Relaxed point defects in YSb3Te6 (P21/m)

Each is one defect in a periodic cell, named by the atoms that it adds and removes. Nearby atoms may have rearranged, and its site needn't be the most stable one. Unless it was free, the lattice is the bulk crystal's, which may come from another functional.

One Te vacancy (Sb18Te35Y6, charge +2), relaxed in r2SCAN+rVV10:
59
Lattice="0 12.6882 0 -4.2247 0 12.1869 12.9325 0 -0.0278" pbc="T T T"
Y 2.305 1.075 0.481
Y 2.395 5.296 0.512
Y 2.397 9.538 0.502
Te 4.759 3.143 0.924
Te 4.747 7.401 0.929
Te 4.766 11.635 0.911
Te 12.128 1.057 1.205
Te 12.208 5.273 1.306
Te 12.217 9.53 1.307
Sb 7.198 1.076 1.699
Sb 7.205 5.311 1.749
Sb 7.2 9.53 1.743
Te 9.065 3.191 2.371
Te 9.075 7.416 2.394
Te 9.061 11.636 2.381
Te 2.048 3.211 2.942
Te 2.052 11.631 2.93
Te 2.094 7.424 3.014
Sb -0.775 3.358 3.534
Sb -0.77 11.482 3.489
Sb -0.676 7.431 3.826
Te 5.681 5.252 4.722
Te 5.703 9.503 4.722
Te 5.567 1.034 4.769
Sb 2.761 1.059 5.499
Sb 2.539 5.301 5.469
Sb 2.545 9.526 5.465
Te -0.427 5.279 5.796
Te -0.412 9.576 5.79
Te 9.087 3.142 6.37
Te 9.08 7.385 6.35
Te 9.105 11.608 6.374
Sb 6.152 7.387 6.655
Sb 6.168 3.235 6.765
Sb 6.176 11.546 6.764
Te 2.978 7.426 7.441
Te 3.026 3.198 7.457
Te 3.043 11.639 7.457
Sb 9.431 5.259 8.434
Sb 9.428 9.487 8.443
Sb 9.415 1.036 8.502
Te 6.637 1.035 9.19
Te 6.652 5.273 9.186
Te 6.645 9.491 9.189
Te -0.375 1.053 9.693
Te -0.362 5.291 9.764
Te -0.366 9.486 9.758
Sb 1.475 3.151 10.398
Sb 1.511 7.387 10.396
Sb 1.472 11.628 10.385
Te -3.421 3.195 10.885
Te -3.422 11.603 10.891
Te -3.523 7.388 11.019
Te 3.946 1.069 11.219
Te 3.975 5.279 11.23
Te 3.973 9.545 11.229
Y 6.384 3.139 11.625
Y 6.387 11.644 11.63
Y 6.244 7.394 11.68

One Te vacancy (Sb18Te35Y6), relaxed in r2SCAN+rVV10:
59
Lattice="0 12.6882 0 -4.2247 0 12.1869 12.9325 0 -0.0278" pbc="T T T"
Sb 8.094 1.037 0.093
Y 2.304 1.066 0.59
Y 2.321 5.284 0.571
Y 2.323 9.528 0.564
Te 4.742 7.396 1.021
Te 4.649 3.174 1.1
Te 4.643 11.612 1.079
Te 12.185 1.061 1.324
Te 12.145 5.314 1.307
Te 12.153 9.492 1.299
Sb 7.206 5.251 1.683
Sb 7.192 9.572 1.675
Te 8.875 2.891 2.115
Te 8.887 11.902 2.131
Te 9.055 7.421 2.32
Te 2.033 7.425 3.039
Te 1.933 3.194 3.056
Te 1.942 11.634 3.056
Sb -0.866 3.211 3.765
Sb -0.771 7.451 3.755
Sb -0.844 11.681 3.789
Te 5.677 1.044 4.697
Te 5.67 5.245 4.718
Te 5.669 9.514 4.723
Sb 2.532 1.063 5.506
Sb 2.502 5.29 5.535
Sb 2.515 9.539 5.531
Te -0.461 1.105 5.846
Te -0.435 5.306 5.854
Te -0.439 9.558 5.852
Te 9.01 3.12 6.33
Te 9.068 7.377 6.314
Te 9.019 11.617 6.326
Sb 6.053 3.131 6.698
Sb 6.133 7.384 6.687
Sb 6.063 11.657 6.685
Te 2.924 3.178 7.507
Te 2.975 7.426 7.502
Te 2.93 11.662 7.514
Sb 9.305 1.026 8.449
Sb 9.49 5.247 8.373
Sb 9.497 9.477 8.381
Te 6.739 5.271 9.204
Te 6.739 9.498 9.201
Te 6.507 1.051 9.295
Te -0.412 1.044 9.881
Te -0.269 5.238 9.875
Te -0.253 9.531 9.863
Sb 1.567 7.385 10.502
Sb 1.475 3.069 10.633
Sb 1.492 11.706 10.617
Te -3.357 3.168 10.888
Te -3.323 7.389 10.879
Te -3.359 11.623 10.902
Te 4.076 5.223 11.191
Te 4.069 9.59 11.18
Y 6.459 7.393 11.639
Y 6.531 3.171 11.702
Y 6.526 11.617 11.702

One Te vacancy (Sb18Te35Y6, charge +1, atomic moments summing to 0.5 μB), relaxed in r2SCAN+rVV10:
59
Lattice="0 12.6882 0 -4.2247 0 12.1869 12.9325 0 -0.0278" pbc="T T T"
Y 2.306 5.326 0.546
Y 2.31 9.497 0.547
Y 2.264 1.069 0.554
Te 4.656 3.175 1.011
Te 4.72 7.395 0.972
Te 4.664 11.61 0.989
Sb 7.139 1.082 1.238
Te 12.107 1.057 1.272
Te 12.131 5.335 1.313
Te 12.143 9.472 1.314
Sb 7.253 5.303 1.657
Sb 7.248 9.556 1.654
Te 9.007 3.058 2.143
Te 9.015 11.782 2.152
Te 9.1 7.427 2.287
Te 1.968 3.189 3.014
Te 2.054 7.418 3.029
Te 1.98 11.638 3.011
Sb -0.798 3.191 3.787
Sb -0.735 7.43 3.8
Sb -0.783 11.66 3.79
Te 5.742 1.042 4.653
Te 5.706 5.236 4.677
Te 5.705 9.519 4.683
Sb 2.566 1.065 5.457
Sb 2.552 5.291 5.513
Sb 2.554 9.527 5.499
Te -0.378 1.084 5.836
Te -0.384 5.292 5.866
Te -0.39 9.549 5.859
Te 9.069 3.069 6.35
Te 9.109 7.372 6.264
Te 9.057 11.656 6.355
Sb 6.167 7.385 6.638
Sb 6.087 11.646 6.647
Sb 6.098 3.145 6.654
Te 2.985 3.177 7.463
Te 3.03 7.428 7.474
Te 2.976 11.66 7.457
Sb 9.527 5.236 8.311
Sb 9.526 9.474 8.331
Sb 9.201 1.015 8.547
Te 6.773 5.278 9.144
Te 6.768 9.485 9.148
Te 6.364 1.051 9.346
Te -0.451 1.037 9.828
Te -0.242 5.23 9.845
Te -0.239 9.53 9.83
Sb 1.499 3.048 10.533
Sb 1.596 7.382 10.474
Sb 1.502 11.705 10.505
Te -3.337 3.2 10.871
Te -3.304 7.394 10.853
Te -3.342 11.59 10.889
Te 4.093 5.235 11.148
Te 4.091 9.575 11.144
Y 6.479 7.391 11.591
Y 6.594 3.275 11.658
Y 6.585 11.506 11.657

One Te vacancy (Sb18Te35Y6, charge -2, atomic moments summing to 1 μB), relaxed in r2SCAN+rVV10:
59
Lattice="0 12.6882 0 -4.2247 0 12.1869 12.9325 0 -0.0278" pbc="T T T"
Y 2.36 5.271 0.54
Y 2.361 9.539 0.538
Y 2.338 1.068 0.574
Te 4.694 7.403 0.988
Te 4.671 3.157 1.092
Te 4.665 11.634 1.081
Te 12.16 1.061 1.291
Te 12.151 5.303 1.287
Te 12.164 9.507 1.286
Sb 7.287 5.23 1.77
Sb 7.269 9.614 1.752
Te 8.903 2.949 2.195
Te 8.908 11.872 2.211
Te 9.083 7.424 2.384
Te 1.945 3.187 3.011
Te 2.034 7.411 3.003
Te 1.948 11.641 3.009
Sb -0.908 3.209 3.689
Sb -0.768 7.438 3.723
Sb -0.902 11.668 3.697
Te 5.713 1.04 4.706
Te 5.693 9.508 4.747
Te 5.689 5.25 4.755
Sb 2.52 1.063 5.461
Sb 2.484 5.286 5.517
Sb 2.489 9.538 5.501
Te -0.47 1.089 5.786
Te -0.452 5.299 5.819
Te -0.452 9.561 5.815
Te 9.033 3.118 6.379
Te 9.089 7.374 6.394
Te 9.039 11.614 6.378
Sb 6.077 3.126 6.714
Sb 6.164 7.385 6.73
Sb 6.084 11.654 6.695
Te 2.911 3.174 7.482
Te 2.944 7.424 7.475
Te 2.92 11.659 7.473
Sb 9.323 1.02 8.47
Sb 9.508 5.235 8.483
Sb 9.517 9.481 8.495
Te 6.707 5.269 9.224
Te 6.717 9.496 9.228
Te 6.484 1.041 9.33
Te -0.295 5.209 9.844
Te -0.273 9.571 9.831
Te -0.301 1.045 9.884
Sb 1.431 7.391 10.464
Sb 1.648 3.004 10.676
Sb 1.668 11.786 10.667
Te -3.42 3.158 10.92
Te -3.396 7.387 10.904
Te -3.419 11.632 10.922
Te 4.041 5.287 11.239
Te 4.04 9.538 11.222
Y 6.412 3.179 11.7
Y 6.415 7.392 11.663
Y 6.415 11.601 11.711
Sb 3.821 1.059 11.873

One Te vacancy (Sb18Te35Y6, charge -4), relaxed in r2SCAN+rVV10:
59
Lattice="0 12.6882 0 -4.2247 0 12.1869 12.9325 0 -0.0278" pbc="T T T"
Y 2.334 1.066 0.513
Y 2.339 5.248 0.501
Y 2.344 9.554 0.499
Te 4.645 7.395 0.92
Te 4.683 3.128 0.965
Te 4.67 11.661 0.986
Te 12.125 1.059 1.306
Te 12.132 5.312 1.306
Te 12.144 9.5 1.295
Sb 7.284 9.621 1.837
Sb 7.286 5.215 1.863
Te 8.977 3.083 2.424
Te 9.068 7.413 2.43
Te 8.976 11.741 2.42
Te 2.029 7.413 2.939
Te 2.014 11.635 2.944
Te 2.014 3.203 2.957
Sb -0.869 3.215 3.671
Sb -0.749 7.433 3.735
Sb -0.863 11.653 3.679
Te 5.873 1.039 4.637
Te 5.751 5.251 4.809
Te 5.769 9.495 4.794
Sb 2.619 1.056 5.388
Sb 2.545 5.284 5.467
Sb 2.55 9.534 5.463
Te -0.335 1.072 5.757
Te -0.394 5.299 5.812
Te -0.377 9.553 5.816
Te 9.184 3.133 6.405
Te 9.189 11.61 6.4
Te 9.146 7.368 6.453
Sb 6.265 3.066 6.685
Sb 6.259 11.698 6.664
Sb 6.236 7.383 6.801
Te 3.015 3.176 7.397
Te 2.987 7.422 7.449
Te 3.031 11.651 7.4
Sb 9.228 1.022 8.441
Sb 9.484 5.241 8.608
Sb 9.501 9.502 8.604
Te 6.626 5.245 9.24
Te 6.652 9.517 9.245
Te 5.996 1.037 9.512
Te -0.323 1.049 9.788
Te -0.409 5.214 9.784
Te -0.375 9.572 9.789
Sb 1.305 7.391 10.385
Sb 1.703 2.978 10.559
Sb 1.728 11.857 10.588
Te -3.545 3.142 10.946
Te -3.488 7.39 10.93
Te -3.534 11.648 10.938
Te 3.97 5.317 11.311
Te 3.977 9.508 11.287
Sb 3.772 1.081 11.598
Y 6.35 7.387 11.679
Y 6.264 3.189 11.8
Y 6.282 11.584 11.803

One Te vacancy (Sb18Te35Y6, charge -3, atomic moments summing to 0.5 μB), relaxed in r2SCAN+rVV10:
59
Lattice="0 12.6882 0 -4.2247 0 12.1869 12.9325 0 -0.0278" pbc="T T T"
Y 2.391 5.253 0.522
Y 2.376 9.538 0.517
Y 2.373 1.068 0.555
Te 4.691 7.396 0.955
Te 4.694 11.642 1.042
Te 4.718 3.127 1.063
Te 12.164 1.064 1.276
Te 12.176 5.306 1.282
Te 12.168 9.515 1.28
Sb 7.292 9.648 1.801
Sb 7.33 5.246 1.858
Te 8.935 11.872 2.266
Te 8.988 3.059 2.359
Te 9.1 7.458 2.435
Te 1.997 3.198 2.99
Te 2.049 7.415 2.978
Te 1.97 11.641 2.972
Sb -0.907 3.23 3.623
Sb -0.915 11.677 3.638
Sb -0.748 7.448 3.714
Te 5.731 1.037 4.712
Te 5.701 5.246 4.787
Te 5.708 9.499 4.775
Sb 2.512 1.06 5.416
Sb 2.472 5.281 5.487
Sb 2.48 9.537 5.485
Te -0.459 1.091 5.746
Te -0.455 5.305 5.802
Te -0.45 9.576 5.798
Te 9.053 3.125 6.426
Te 9.103 7.367 6.433
Te 9.055 11.612 6.411
Sb 6.089 3.113 6.731
Sb 6.096 11.657 6.711
Sb 6.18 7.383 6.762
Te 2.911 3.171 7.44
Te 2.914 11.66 7.446
Te 2.939 7.425 7.454
Sb 9.358 1.02 8.494
Sb 9.485 5.233 8.547
Sb 9.505 9.479 8.557
Te 6.677 9.488 9.244
Te 6.661 5.256 9.252
Te 6.486 1.031 9.363
Te -0.349 5.19 9.818
Te -0.338 9.537 9.804
Te -0.26 1.043 9.866
Sb 1.365 7.369 10.416
Sb 1.727 11.767 10.624
Sb 1.718 2.996 10.656
Te -3.464 3.146 10.947
Te -3.439 7.386 10.929
Te -3.453 11.634 10.933
Te 4.006 5.312 11.307
Te 4.005 9.498 11.263
Sb 3.88 1.028 11.511
Y 6.327 3.175 11.741
Y 6.389 7.386 11.687
Y 6.349 11.589 11.716

One Te vacancy (Sb18Te35Y6, charge -1, atomic moments summing to 0.5 μB), loosely relaxed in r2SCAN+rVV10:
59
Lattice="0 12.6882 0 -4.2247 0 12.1869 12.9325 0 -0.0278" pbc="T T T"
Y 2.344 9.523 0.538
Y 2.331 1.069 0.579
Y 2.355 5.268 0.567
Te 4.719 7.396 1.014
Te 4.676 3.159 1.125
Te 4.655 11.618 1.076
Te 12.181 1.058 1.298
Te 12.174 5.308 1.3
Te 12.15 9.504 1.286
Sb 7.197 9.597 1.668
Sb 7.315 5.251 1.779
Te 8.784 12.005 2.052
Te 8.956 2.996 2.249
Te 9.086 7.484 2.365
Te 1.947 3.193 3.043
Te 2.039 7.433 3.036
Te 1.931 11.64 3.028
Sb -0.903 3.234 3.691
Sb -0.766 7.465 3.74
Sb -0.869 11.703 3.747
Te 5.672 1.034 4.701
Te 5.666 5.238 4.74
Te 5.668 9.502 4.737
Sb 2.507 1.071 5.493
Sb 2.478 5.285 5.518
Sb 2.495 9.542 5.537
Te -0.481 1.107 5.814
Te -0.457 5.312 5.832
Te -0.456 9.583 5.834
Te 9.022 11.604 6.346
Te 9.01 3.116 6.357
Te 9.067 7.364 6.353
Sb 6.05 3.122 6.704
Sb 6.137 7.38 6.709
Sb 6.066 11.648 6.69
Te 2.907 3.177 7.493
Te 2.941 7.425 7.492
Te 2.92 11.67 7.514
Sb 9.331 1.021 8.45
Sb 9.486 5.231 8.417
Sb 9.519 9.46 8.451
Te 6.722 5.253 9.224
Te 6.732 9.483 9.207
Te 6.53 1.038 9.306
Te -0.263 9.519 9.846
Te -0.324 1.037 9.892
Te -0.273 5.185 9.872
Sb 1.491 7.383 10.49
Sb 1.539 3.056 10.686
Sb 1.641 11.749 10.661
Te -3.386 3.157 10.914
Te -3.363 7.379 10.891
Te -3.383 11.621 10.904
Te 4.076 5.245 11.249
Te 4.046 9.522 11.173
Y 6.463 3.17 11.726
Y 6.44 7.385 11.655
Y 6.469 11.597 11.67
Sb 3.875 0.955 11.971

One Te vacancy (Sb18Te35Y6), relaxed in HSE06:
59
Lattice="0 12.6882 0 -4.2247 0 12.1869 12.9325 0 -0.0278" pbc="T T T"
Sb 8.118 1.042 0.127
Y 2.292 1.068 0.587
Y 2.312 5.29 0.555
Y 2.314 9.521 0.554
Te 4.743 7.394 0.992
Te 4.634 3.195 1.065
Te 4.626 11.595 1.058
Te 12.176 1.061 1.321
Te 12.159 5.312 1.294
Te 12.162 9.495 1.286
Sb 7.251 5.25 1.652
Sb 7.243 9.568 1.653
Te 8.909 2.904 2.096
Te 8.922 11.891 2.111
Te 9.067 7.415 2.287
Te 1.926 3.2 3.011
Te 2.026 7.42 2.993
Te 1.929 11.634 3.012
Sb -0.814 3.221 3.724
Sb -0.731 7.458 3.699
Sb -0.804 11.686 3.745
Te 5.708 1.043 4.797
Te 5.717 5.257 4.798
Te 5.71 9.507 4.798
Sb 2.521 1.067 5.477
Sb 2.495 5.291 5.506
Sb 2.508 9.535 5.498
Te -0.417 1.098 5.767
Te -0.404 5.312 5.774
Te -0.404 9.552 5.768
Te 8.985 3.115 6.429
Te 9.034 7.378 6.409
Te 8.99 11.622 6.427
Sb 6.062 3.146 6.724
Sb 6.126 7.389 6.725
Sb 6.066 11.639 6.714
Te 2.885 3.184 7.424
Te 2.914 7.424 7.424
Te 2.885 11.656 7.424
Sb 9.457 5.239 8.427
Sb 9.458 9.476 8.438
Sb 9.27 1.019 8.508
Te 6.754 5.275 9.246
Te 6.749 9.498 9.245
Te 6.529 1.046 9.329
Te -0.429 1.04 9.908
Te -0.286 5.24 9.884
Te -0.275 9.534 9.875
Sb 1.515 7.386 10.513
Sb 1.423 3.079 10.635
Sb 1.434 11.693 10.63
Te -3.357 3.169 10.902
Te -3.328 7.39 10.881
Te -3.359 11.623 10.918
Te 4.077 5.223 11.2
Te 4.074 9.586 11.2
Y 6.473 7.392 11.644
Y 6.543 3.173 11.703
Y 6.538 11.614 11.704

One Te vacancy (Sb18Te35Y6, charge -1, atomic moments summing to 0.5 μB), relaxed in HSE06:
59
Lattice="0 12.6882 0 -4.2247 0 12.1869 12.9325 0 -0.0278" pbc="T T T"
Y 2.333 9.515 0.528
Y 2.319 1.071 0.578
Y 2.349 5.272 0.554
Te 4.707 7.397 0.982
Te 4.655 3.174 1.098
Te 4.631 11.602 1.052
Te 12.174 1.059 1.294
Te 12.19 5.31 1.284
Te 12.161 9.509 1.27
Sb 7.246 9.595 1.64
Sb 7.364 5.251 1.761
Te 8.814 11.997 2.034
Te 8.976 3.005 2.212
Te 9.099 7.488 2.334
Te 1.936 3.197 3
Te 2.031 7.429 2.989
Te 1.916 11.64 2.988
Sb -0.853 3.251 3.635
Sb -0.728 7.478 3.685
Sb -0.827 11.712 3.703
Te 5.711 1.036 4.801
Te 5.715 5.248 4.817
Te 5.716 9.501 4.812
Sb 2.495 1.072 5.467
Sb 2.467 5.289 5.486
Sb 2.489 9.539 5.505
Te -0.436 1.106 5.732
Te -0.429 5.317 5.744
Te -0.418 9.574 5.753
Te 8.983 3.114 6.444
Te 9.037 7.364 6.446
Te 9.001 11.61 6.45
Sb 6.061 3.135 6.732
Sb 6.138 7.383 6.74
Sb 6.08 11.637 6.721
Te 2.865 3.183 7.41
Te 2.887 7.423 7.412
Te 2.878 11.665 7.428
Sb 9.302 1.019 8.507
Sb 9.448 5.218 8.472
Sb 9.479 9.455 8.515
Te 6.557 1.036 9.343
Te 6.733 5.255 9.266
Te 6.741 9.481 9.252
Te -0.338 1.035 9.918
Te -0.283 5.186 9.887
Te -0.273 9.527 9.865
Sb 1.452 7.384 10.501
Sb 1.488 3.063 10.69
Sb 1.585 11.741 10.679
Te -3.39 3.158 10.928
Te -3.375 7.376 10.899
Te -3.386 11.623 10.92
Te 4.05 9.521 11.187
Te 4.08 5.244 11.268
Y 6.469 3.171 11.731
Y 6.447 7.385 11.662
Y 6.478 11.594 11.674
Sb 3.879 0.914 11.999

One Te vacancy (Sb18Te35Y6, charge -2), relaxed in HSE06:
59
Lattice="0 12.6882 0 -4.2247 0 12.1869 12.9325 0 -0.0278" pbc="T T T"
Y 2.197 1.09 0.445
Y 2.269 5.294 0.4
Y 2.206 9.509 0.427
Te 4.676 3.048 0.572
Te 4.568 11.651 0.626
Te 4.616 7.393 0.756
Te 12.043 1.094 1.314
Te 12.092 5.369 1.313
Te 12.054 9.498 1.328
Sb 6.912 1.166 1.543
Sb 7.091 5.318 1.634
Sb 7.142 9.61 1.658
Te 8.917 11.778 2.219
Te 8.87 3.155 2.277
Te 8.909 7.456 2.336
Te 2.075 3.206 2.814
Te 1.994 7.428 2.838
Te 2.011 11.662 2.842
Sb -0.627 3.239 3.69
Sb -0.696 7.454 3.718
Sb -0.685 11.718 3.71
Te 6.007 1.057 4.845
Te 6.059 5.167 4.944
Te 6.048 9.589 4.914
Sb 2.816 1.084 5.338
Sb 2.757 5.303 5.385
Sb 2.723 9.536 5.355
Te -0.106 1.123 5.698
Te -0.124 5.319 5.728
Te -0.139 9.582 5.725
Te 9.29 7.348 6.528
Te 9.385 11.591 6.506
Te 9.351 3.086 6.578
Sb 6.386 7.379 6.845
Sb 6.391 11.668 6.788
Sb 6.321 3.124 6.881
Te 3.138 3.199 7.29
Te 3.129 7.438 7.297
Te 3.181 11.669 7.262
Sb 9.434 0.895 8.603
Sb 9.548 5.209 8.659
Sb 9.429 9.373 8.652
Te 6.607 5.294 9.225
Te 6.534 9.48 9.231
Te -0.795 1.35 9.644
Te -0.467 5.108 9.749
Te -0.617 9.489 9.703
Te 5.524 1.093 9.806
Sb 1.092 7.349 10.198
Sb 1.257 12.12 10.19
Sb 2.639 1.928 10.947
Te -3.628 3.173 10.95
Te -3.614 7.378 10.948
Te -3.606 11.599 10.966
Te 3.959 5.346 11.227
Te 3.881 9.63 11.206
Y 6.233 7.441 11.652
Y 6.313 11.546 11.733
Y 6.301 3.314 11.758

One Te vacancy (Sb18Te35Y6, charge -3, atomic moments summing to 0.5 μB), relaxed in HSE06:
59
Lattice="0 12.6882 0 -4.2247 0 12.1869 12.9325 0 -0.0278" pbc="T T T"
Y 2.371 1.067 0.547
Y 2.39 5.257 0.505
Y 2.377 9.533 0.502
Te 4.679 7.397 0.931
Te 4.707 3.141 1.024
Te 4.683 11.634 1.009
Te 12.164 1.065 1.263
Te 12.2 5.312 1.265
Te 12.194 9.513 1.26
Sb 7.384 5.25 1.847
Sb 7.357 9.638 1.8
Te 8.967 11.851 2.241
Te 9.02 3.082 2.348
Te 9.127 7.454 2.414
Te 1.993 3.201 2.945
Te 2.043 7.417 2.936
Te 1.966 11.641 2.93
Sb -0.849 3.247 3.553
Sb -0.858 11.679 3.569
Sb -0.707 7.459 3.662
Te 5.752 1.037 4.809
Te 5.75 5.252 4.865
Te 5.753 9.497 4.854
Sb 2.482 1.062 5.397
Sb 2.464 5.283 5.456
Sb 2.469 9.534 5.464
Te -0.426 1.083 5.656
Te -0.421 5.306 5.715
Te -0.416 9.568 5.715
Te 9.009 3.126 6.518
Te 9.057 7.367 6.527
Te 9.018 11.616 6.511
Sb 6.105 11.644 6.741
Sb 6.097 3.126 6.758
Sb 6.178 7.386 6.796
Te 2.869 3.17 7.358
Te 2.877 7.42 7.379
Te 2.874 11.665 7.368
Sb 9.32 1.015 8.55
Sb 9.443 5.223 8.614
Sb 9.458 9.472 8.625
Te 6.674 5.259 9.301
Te 6.682 9.488 9.291
Te 6.501 1.03 9.404
Te -0.353 5.181 9.841
Te -0.348 9.545 9.829
Te -0.261 1.041 9.887
Sb 1.312 7.367 10.425
Sb 1.699 11.783 10.639
Sb 1.693 2.978 10.657
Te -3.464 7.387 10.942
Te -3.473 3.144 10.964
Te -3.463 11.632 10.95
Te 4.008 5.313 11.331
Te 4.003 9.498 11.292
Sb 3.868 1.025 11.456
Y 6.318 3.18 11.75
Y 6.388 7.389 11.696
Y 6.34 11.584 11.721

One Te vacancy (Sb18Te35Y6, charge -4), relaxed in HSE06:
59
Lattice="0 12.6882 0 -4.2247 0 12.1869 12.9325 0 -0.0278" pbc="T T T"
Y 2.339 1.066 0.5
Y 2.342 5.251 0.483
Y 2.345 9.55 0.48
Te 4.678 3.134 0.939
Te 4.632 7.399 0.894
Te 4.669 11.656 0.952
Te 12.13 1.064 1.294
Te 12.163 5.322 1.293
Te 12.173 9.496 1.281
Sb 7.34 9.604 1.836
Sb 7.339 5.229 1.851
Te 9.008 3.122 2.423
Te 9.091 7.411 2.417
Te 9.01 11.702 2.421
Te 2.003 3.199 2.913
Te 2.016 7.415 2.898
Te 2.006 11.637 2.901
Sb -0.818 3.234 3.601
Sb -0.812 11.652 3.605
Sb -0.714 7.445 3.68
Te 5.898 1.035 4.738
Te 5.796 5.252 4.888
Te 5.813 9.499 4.876
Sb 2.586 1.058 5.369
Sb 2.536 5.282 5.438
Sb 2.54 9.537 5.442
Te -0.313 1.068 5.661
Te -0.359 5.301 5.728
Te -0.347 9.554 5.734
Te 9.152 3.145 6.481
Te 9.164 11.606 6.473
Te 9.101 7.372 6.553
Sb 6.284 3.085 6.71
Sb 6.285 11.68 6.696
Sb 6.239 7.383 6.837
Te 2.971 3.168 7.321
Te 2.989 11.663 7.33
Te 2.924 7.418 7.366
Sb 9.207 1.018 8.474
Sb 9.444 5.226 8.675
Sb 9.451 9.504 8.672
Te 6.639 5.244 9.287
Te 6.652 9.513 9.293
Te 5.939 1.032 9.55
Te -0.316 1.047 9.793
Te -0.415 5.215 9.806
Te -0.391 9.567 9.806
Sb 1.255 7.389 10.39
Sb 1.679 2.957 10.571
Sb 1.702 11.867 10.597
Te -3.507 7.389 10.95
Te -3.548 3.135 10.961
Te -3.542 11.651 10.951
Te 3.977 5.317 11.335
Te 3.98 9.509 11.319
Sb 3.76 1.077 11.546
Y 6.356 7.389 11.69
Y 6.255 3.194 11.811
Y 6.271 11.581 11.818

One Te vacancy (Sb18Te35Y6, charge +2), relaxed in HSE06:
59
Lattice="0 12.6882 0 -4.2247 0 12.1869 12.9325 0 -0.0278" pbc="T T T"
Y 2.252 1.074 0.539
Y 2.29 5.326 0.543
Y 2.298 9.504 0.545
Te 4.72 7.394 0.943
Te 4.649 11.62 0.948
Te 4.645 3.171 0.955
Te 12.099 1.053 1.257
Te 12.117 5.332 1.294
Te 12.131 9.477 1.299
Sb 7.269 5.313 1.644
Sb 7.264 9.545 1.645
Sb 7.058 1.082 2.029
Te 9.019 3.099 2.226
Te 9.027 11.742 2.223
Te 9.087 7.427 2.276
Te 1.962 3.203 2.948
Te 2.027 7.416 2.975
Te 1.979 11.633 2.953
Sb -0.754 3.214 3.73
Sb -0.74 11.643 3.722
Sb -0.707 7.433 3.765
Te 5.787 1.04 4.685
Te 5.742 5.27 4.738
Te 5.739 9.49 4.735
Sb 2.502 1.067 5.448
Sb 2.543 5.292 5.469
Sb 2.539 9.525 5.473
Te -0.342 1.081 5.744
Te -0.36 5.292 5.78
Te -0.366 9.548 5.775
Te 9.075 7.38 6.333
Te 9.057 3.078 6.424
Te 9.053 11.661 6.442
Sb 6.156 3.232 6.681
Sb 6.157 7.386 6.659
Sb 6.158 11.548 6.667
Te 2.953 3.187 7.379
Te 2.975 7.415 7.388
Te 2.942 11.649 7.378
Sb 9.495 5.253 8.338
Sb 9.49 9.462 8.371
Sb 9.151 1.02 8.616
Te 6.779 5.253 9.124
Te 6.767 9.513 9.128
Te 6.369 1.048 9.354
Te -0.495 1.038 9.824
Te -0.281 5.253 9.85
Te -0.28 9.513 9.846
Sb 1.396 3.089 10.476
Sb 1.565 7.385 10.491
Sb 1.402 11.675 10.467
Te -3.324 3.213 10.851
Te -3.361 7.396 10.852
Te -3.333 11.583 10.871
Te 4.109 5.22 11.192
Te 4.102 9.59 11.193
Y 6.642 3.256 11.649
Y 6.45 7.391 11.615
Y 6.627 11.519 11.646

One Te vacancy (Sb18Te35Y6, charge +1, atomic moments summing to 0.5 μB), relaxed in HSE06:
59
Lattice="0 12.6882 0 -4.2247 0 12.1869 12.9325 0 -0.0278" pbc="T T T"
Y 2.309 5.326 0.537
Y 2.312 9.496 0.54
Y 2.261 1.071 0.551
Te 4.66 3.173 0.988
Te 4.729 7.395 0.952
Te 4.661 11.615 0.971
Sb 7.193 1.074 1.227
Te 12.108 1.054 1.263
Te 12.152 5.336 1.303
Te 12.158 9.469 1.302
Sb 7.299 5.295 1.633
Sb 7.293 9.556 1.632
Te 9.015 3.043 2.127
Te 9.026 11.786 2.131
Te 9.108 7.424 2.267
Te 1.968 3.193 2.969
Te 2.043 7.415 2.983
Te 1.978 11.639 2.97
Sb -0.751 3.196 3.741
Sb -0.739 11.667 3.745
Sb -0.698 7.437 3.751
Te 5.768 1.04 4.74
Te 5.757 5.249 4.755
Te 5.749 9.514 4.755
Sb 2.562 1.067 5.432
Sb 2.55 5.288 5.48
Sb 2.553 9.525 5.473
Te -0.347 1.084 5.758
Te -0.352 5.289 5.78
Te -0.355 9.553 5.777
Te 9.025 3.07 6.439
Te 9.071 7.375 6.353
Te 9.017 11.66 6.451
Sb 6.093 3.153 6.679
Sb 6.161 7.389 6.675
Sb 6.084 11.632 6.675
Te 2.937 3.179 7.387
Te 2.969 7.419 7.395
Te 2.93 11.658 7.381
Sb 9.485 5.232 8.359
Sb 9.485 9.47 8.38
Sb 9.159 1.013 8.602
Te 6.786 5.284 9.191
Te 6.78 9.478 9.194
Te 6.38 1.046 9.367
Te -0.268 9.528 9.843
Te -0.466 1.038 9.853
Te -0.275 5.243 9.856
Sb 1.428 3.076 10.53
Sb 1.543 7.386 10.489
Sb 1.436 11.689 10.512
Te -3.327 3.203 10.875
Te -3.302 7.395 10.866
Te -3.331 11.59 10.894
Te 4.098 5.24 11.167
Te 4.097 9.568 11.167
Y 6.491 7.39 11.607
Y 6.613 3.279 11.664
Y 6.607 11.501 11.66
